Relaxed surfaces of Fe2S3O12 (P21/c)

Miller indices refer to the conventional cell with roughly a = 8.3 Å, b = 8.2 Å, c = 14.1 Å, beta = 125.0°. A slab's termination, or an adsorbate's site, needn't be the most stable one. Unless it was free, the lattice is the bulk crystal's, which may come from another functional.

A (110) slab (16 Fe, 96 O and 24 S atoms), relaxed in r2SCAN+U with the first 60 atoms held:
136
Lattice="11.9614 0 0 -5.6855 13.0639 0 0 0 25.9451" pbc="T T F"
O 4.417 1.522 10.694
O 1.936 6.969 10.791
O 2.305 9.93 10.779
Fe -0.965 12.618 10.827
Fe 5.007 12.639 10.821
O -0.512 10.696 10.892
S 4.44 2.952 11.025
S 9.236 5.563 10.969
O 8.782 0.002 11.059
S -1.091 9.363 11.115
O 7.551 2.042 11.535
O 8.89 6.833 11.621
O 0.804 12.926 11.637
O 11.171 1.299 11.698
O 0.826 3.068 11.697
O -0.086 8.524 11.8
S 7.728 0.619 11.881
O -1.994 4.7 11.909
S 4.913 7.163 11.856
O -2.302 9.477 11.944
Fe 1.932 8.482 12.085
Fe 7.897 8.5 12.085
O 3.971 8.254 12.173
O 4.424 5.874 12.373
O 6.991 10.225 12.412
S 0.099 2.112 12.548
O 4.493 3.107 12.493
O 6.218 7.458 12.469
O -1.828 12.554 12.646
O 5.219 11.812 12.671
O 8.104 0.509 13.299
O 1.056 1.252 13.274
S 6.177 10.952 13.397
O -0.715 2.839 13.533
O 0.058 5.606 13.476
O 1.783 9.957 13.453
O 1.852 7.19 13.572
O 2.305 4.81 13.772
Fe -1.622 4.564 13.86
Fe 4.344 4.582 13.86
O 8.578 3.587 14.001
O 8.27 8.364 14.037
O 6.362 4.54 14.145
S 1.362 5.901 14.089
S -1.452 12.445 14.064
O 5.45 9.995 14.248
O -4.895 11.765 14.247
O 5.472 0.137 14.308
O -2.614 6.231 14.324
O -1.275 11.022 14.41
S 7.366 3.701 14.83
S 1.836 10.112 14.92
O -2.506 13.062 14.887
S -2.96 7.5 14.976
Fe 1.269 0.425 15.124
Fe 7.241 0.446 15.118
O 6.788 2.368 15.053
O 3.971 3.134 15.166
O 4.34 6.095 15.154
O 1.859 11.542 15.251
O 6.23 0.399 6.769
O 10.105 2.145 7.251
O 4.593 1.736 7.843
S 5.775 0.911 8.048
O 7.701 9.71 7.973
O 6.234 7.776 8.1
O -4.17 12.628 8.127
O 8.6 7.459 8.241
S 10.415 2.065 8.634
O 2.89 6.483 8.6
S 7.529 8.453 8.605
O 6.885 1.76 8.652
Fe -1.457 7.273 8.71
Fe 4.474 7.632 8.738
O 0.583 7.196 8.752
O 3.47 9.165 8.8
O 2.393 11.313 8.796
O -0.281 2.837 8.945
O -0.154 12.852 8.986
O 10.574 0.674 9.12
S 1.644 6.42 9.435
O 9.37 2.757 9.488
O 1.218 5.028 9.522
S -3.97 12.816 9.517
S 3.109 10.411 9.618
O -1.802 5.745 9.831
O -1.456 8.842 9.79
O 1.843 1.228 9.854
Fe 1.381 3.031 9.868
Fe 7.511 3.03 9.898
O -2.718 12.192 10.041
O 7.41 8.539 10.088
O 4.429 10.886 10.11
O 5.616 3.611 10.405
O 5.068 6.986 10.398
O -5.063 12.277 10.384
O 3.24 3.602 10.459
O 7.992 4.909 10.506
O -1.716 8.155 15.439
O 1.208 6.078 15.547
O 0.66 9.453 15.54
O 3.036 9.461 15.486
O 11.339 0.787 15.561
O 1.847 2.178 15.835
O 8.994 0.872 15.904
O -1.134 4.525 15.857
Fe -1.235 10.034 16.047
O 8.078 7.319 16.114
Fe 4.895 10.033 16.077
O 4.433 11.836 16.091
O 7.732 4.221 16.155
S 3.167 2.653 16.327
S 10.246 0.248 16.428
O 5.058 8.036 16.423
S 4.632 6.644 16.51
O -3.094 10.307 16.457
O -4.298 12.39 16.826
O 6.43 0.212 16.959
O 6.557 10.227 17
O 3.883 1.75 17.15
O 2.806 3.899 17.145
Fe 1.802 5.432 17.207
Fe 7.733 5.791 17.235
O 5.692 5.868 17.193
S -1.253 4.611 17.34
O 3.385 6.581 17.345
S -4.139 10.999 17.311
O -0.609 11.303 17.293
O -2.324 5.605 17.704
O 10.446 0.436 17.818
O 0.042 5.288 17.845
S 0.501 12.153 17.897
O -1.425 3.354 17.972
O 1.683 11.328 18.102
O -3.829 10.919 18.695
O 0.046 12.665 19.176

A (010) slab (16 Fe, 96 O and 24 S atoms), relaxed in r2SCAN+U with the first 82 atoms held:
136
Lattice="8.3278 0 0 0.1616 11.6749 0 0 0 33.4246" pbc="T T F"
O 7.95 5.115 11.426
O 5.048 10.818 11.363
O 1.604 6.439 11.753
O 3.677 1.18 11.906
O 1.082 2.052 12.101
O 5.477 3.668 12.221
S 4.48 0.063 12.439
S 0.397 5.9 12.399
O 1.393 9.505 12.618
O 5.327 7.89 12.737
O 7.922 7.017 12.932
O 5.687 0.602 13.086
O 3.867 10.953 13.412
S 0.891 1.764 13.538
O 0.803 4.98 13.475
S 5.128 4.141 13.571
O 3.719 4.583 13.604
O 1.123 0.338 13.795
O 7.829 2.114 13.867
O 6.031 5.249 13.935
Fe 6.371 7.182 14.27
Fe 2.215 10.314 14.275
O 1.82 2.561 14.364
O 5.298 3.049 14.541
O 3.192 8.626 14.59
O 6.67 9.114 14.767
Fe 6.274 1.361 14.856
Fe 2.118 4.492 14.861
O 2.458 6.426 15.197
O 0.66 9.56 15.265
O 7.366 11.337 15.337
O 4.77 7.092 15.528
S 3.361 7.534 15.561
S 7.598 9.91 15.594
O 4.622 0.722 15.719
O 7.686 6.695 15.656
O 2.802 11.073 16.046
O 0.568 4.658 16.199
O 3.163 3.785 16.394
O 7.096 2.17 16.514
S 8.092 5.774 16.732
S 4.009 11.612 16.692
O 3.013 8.007 16.911
O 7.407 9.623 17.03
O 4.812 10.495 17.225
O 6.885 5.236 17.379
O 0.539 6.56 17.706
O 3.442 0.857 17.768
S 3.353 4.073 17.831
O 0.525 1.254 17.897
S 7.444 1.697 17.864
O 3.121 5.499 18.088
O 6.541 0.589 18.228
O 4.743 3.723 18.16
Fe 2.191 7.198 18.568
Fe 6.363 10.33 18.564
O 2.425 3.276 18.657
O 7.275 2.788 18.834
O 1.215 8.887 18.884
Fe 6.298 4.477 19.149
O 6.064 8.399 19.06
Fe 2.127 1.345 19.154
O 1.948 11.086 19.49
O 5.368 6.175 19.63
O 3.746 7.952 19.558
O 7.964 10.421 19.821
S 5.136 7.602 19.887
S 1.045 9.978 19.854
O 5.048 10.818 19.949
O 7.95 5.115 20.012
O 1.604 6.439 20.339
O 3.677 1.18 20.492
O 1.082 2.052 20.688
O 5.477 3.668 20.807
S 4.48 0.063 21.025
S 0.397 5.9 20.986
O 1.393 9.505 21.204
O 5.327 7.89 21.323
O 7.922 7.017 21.519
O 5.687 0.602 21.672
O 3.867 10.953 21.999
O 0.803 4.98 22.061
O 8.248 5.793 6.789
O 7.347 2.027 7.827
O 3.096 3.957 7.758
S 7.858 6.242 8.079
O 7.037 7.415 8.196
O 7.218 5.088 8.844
O 0.839 6.524 8.889
S 7.494 1.527 9.141
S 3.447 4.007 9.128
O 6.591 0.277 9.308
O 0.56 1.03 9.429
O 4.865 3.667 9.41
O 3.21 5.326 9.785
O 2.635 2.995 9.935
Fe 2.192 6.953 10.011
O 7.134 2.453 10.244
O 1.3 8.876 10.272
Fe 6.571 10.383 10.304
Fe 6.407 4.361 10.393
Fe 2.054 1.366 10.621
O 6.171 8.536 10.559
O 3.855 7.931 10.802
O 2.215 11.019 10.898
O 5.572 6.239 10.974
S 1.236 9.968 11.233
O 8.198 10.594 11.198
S 5.219 7.609 11.269
S 0.975 1.772 22.156
S 5.319 4.131 22.192
O 3.954 4.756 22.227
O 1.327 0.401 22.451
O 6.299 5.182 22.527
O 7.938 2.093 22.623
Fe 6.299 7.203 22.804
O 1.926 2.699 22.866
Fe 2.324 10.198 23.032
Fe 2.326 4.546 23.12
O 5.383 3.038 23.153
O 3.051 8.29 23.18
Fe 6.276 1.116 23.414
O 6.879 8.833 23.49
O 7.454 11.164 23.64
O 4.805 6.867 23.995
O 0.781 9.505 24.015
O 2.508 6.115 24.116
S 3.411 7.365 24.283
S 7.692 9.844 24.296
O 4.922 0.687 24.535
O 3.135 10.925 24.58
O 2.793 1.577 25.229
S 3.613 0.405 25.345
O 3.264 7.864 25.597
O 7.341 9.794 25.666
O 4.165 11.63 26.636

A (11-2) slab (16 Fe, 96 O and 24 S atoms), relaxed in r2SCAN+U with the first 58 atoms held:
136
Lattice="11.9614 0 0 5.9104 13.1696 0 0 0 26.4672" pbc="T T F"
Fe 7.73 7.005 11.133
Fe 13.695 7.015 11.118
O 11.248 9.645 11.169
S 12.061 0.89 11.272
O 11.246 2.114 11.258
S 7.366 3.671 11.317
O 10.871 4.781 11.338
O 9.769 6.943 11.37
O 17.081 12.895 11.435
S 7.634 10.258 11.468
O 7.734 5.07 11.604
O 3.971 3.612 11.974
S 10.711 6.048 12.069
O 14.693 11.618 12.113
S 13.638 12.645 12.093
O 2.726 5.664 12.199
O 12.016 6.718 12.188
O 8.837 10.303 12.311
Fe 10.631 11.169 12.341
Fe 16.603 11.176 12.32
O 1.056 0.977 12.394
O 14.068 8.519 12.369
O 6.47 10.402 12.366
O 6.788 3.072 12.529
O 12.4 12.006 12.564
S 3.073 4.393 12.848
O 8.104 0.562 13.011
O 1.833 3.645 13.136
O 7.65 7.456 13.05
O 16.039 9.525 13.331
O 10.222 5.713 13.417
O 9.768 12.607 13.456
S 14.799 8.776 13.619
O 5.472 1.164 13.903
O 11.084 10.098 13.938
Fe 1.269 1.994 14.147
Fe 7.241 2.001 14.126
O 11.402 2.768 14.101
O 3.804 4.651 14.098
O 16.815 12.193 14.073
O 9.034 2.867 14.156
O 5.856 6.452 14.279
O 15.145 7.506 14.268
S 4.234 0.524 14.374
O 3.179 1.552 14.354
S 7.16 7.122 14.398
O 13.901 9.558 14.494
O 10.138 8.1 14.863
O 0.791 0.275 15.033
S 10.238 2.912 14.999
O 8.103 6.227 15.098
O 7.001 8.389 15.129
S 10.505 9.499 15.15
O 6.626 11.056 15.209
S 5.811 12.28 15.195
O 6.624 3.525 15.298
Fe 4.176 6.154 15.349
Fe 10.142 6.164 15.335
O 8.617 5.885 7.015
O 13.679 4.68 7.646
O 15.965 10.021 7.986
S 9.122 5.92 8.365
O 10.401 6.586 8.48
O 5.595 11.796 8.45
O 5.25 7.384 8.596
O 9.215 12.893 8.585
O 11.625 12.882 8.601
O 11.067 9.657 8.739
O 15.224 12.168 8.84
O 9.256 4.478 8.87
S 16.306 11.061 8.885
S 13.349 4.344 8.986
Fe 7.321 12.428 8.973
O 12.045 3.582 9.058
Fe 13.359 12.158 9.142
O 8.088 6.558 9.252
S 4.494 0.059 9.419
O 4.381 5.331 9.53
O 2.423 3.389 9.583
O 4.519 1.496 9.705
S 4.746 6.792 9.782
O 13.069 10.494 9.829
O 13.227 5.499 9.903
O 12.628 8.164 9.876
S 11.92 9.451 9.856
O 0.849 0.805 10
Fe 4.294 3.54 10.07
Fe 10.378 3.522 10.058
O 6.343 3.573 10.255
O 3.486 7.428 10.267
O 16.473 10.613 10.29
O 7.685 11.372 10.517
O 7.536 0.059 10.742
O 7.582 8.996 10.722
O 10.401 12.439 10.653
O 8.583 2.92 10.924
O 5.721 6.813 10.924
O 12.151 6.356 15.543
O 9.289 10.25 15.543
O 10.29 4.173 15.745
O 10.336 13.111 15.725
O 7.47 0.731 15.814
O 10.187 1.797 15.95
O 1.399 2.557 16.177
O 14.386 5.741 16.2
O 11.529 9.597 16.212
Fe 7.493 9.647 16.409
Fe 13.578 9.63 16.398
O 17.023 12.364 16.467
O 4.802 2.676 16.639
S 5.952 3.719 16.611
O 5.244 5.005 16.591
O 4.645 7.67 16.564
S 13.125 6.377 16.685
O 13.353 11.674 16.762
O 13.49 7.839 16.937
O 15.449 9.781 16.884
S 13.378 13.11 17.048
O 9.784 6.611 17.215
Fe 4.513 1.012 17.325
O 5.826 9.587 17.409
Fe 10.551 0.741 17.494
S 4.522 8.826 17.482
O 2.648 1.001 17.627
S 1.566 2.109 17.582
O 8.616 8.691 17.597
O 6.805 3.513 17.729
O 6.247 0.287 17.866
O 8.657 0.276 17.882
O 12.622 5.786 17.871
O 12.277 1.374 18.017
O 7.471 6.583 17.987
S 8.75 7.249 18.102
O 1.907 3.148 18.481
O 4.193 8.49 18.821
O 9.255 7.285 19.453
